Relaxed structures: Ag2Ga with Zn on 4 of 18 Ag sites

The cell and atoms relaxed within their starting symmetry. The learned potential PET-MAD chose the sites of any additives.

The crystal (Ag14Ga9Zn4), relaxed in r2SCAN:
{"group": "Cm", "cell": {"a": 9.6, "b": 13.339, "c": 8.219, "beta": 122.33}, "sites": [["Ag", "2a", 0.0455, 0, 0.4164], ["Ag", "2a", 0.2104, 0.5, 0.0771], ["Ag", "2a", 0.2635, 0.5, 0.4661], ["Ag", "2a", 0.3749, 0, 0.7463], ["Ag", "4b", 0.0599, 0.3166, 0.3776], ["Ag", "4b", 0.1121, 0.3513, 0.7604], ["Ag", "4b", 0.2287, 0.1823, 0.0423], ["Ag", "4b", 0.3948, 0.318, 0.7108], ["Ag", "4b", 0.4565, 0.3501, 0.1071], ["Ga", "2a", 0.1757, 0, 0.1714], ["Ga", "2a", 0.3402, 0.5, 0.8393], ["Ga", "2a", 0.4856, 0, 0.486], ["Ga", "4b", 0.0011, 0.3341, 0.0015], ["Ga", "4b", 0.1672, 0.166, 0.6657], ["Ga", "4b", 0.3303, 0.3315, 0.3319], ["Zn", "2a", 0.1027, 0, 0.8017], ["Zn", "2a", 0.4351, 0, 0.1291], ["Zn", "4b", 0.2826, 0.1524, 0.4358]]}
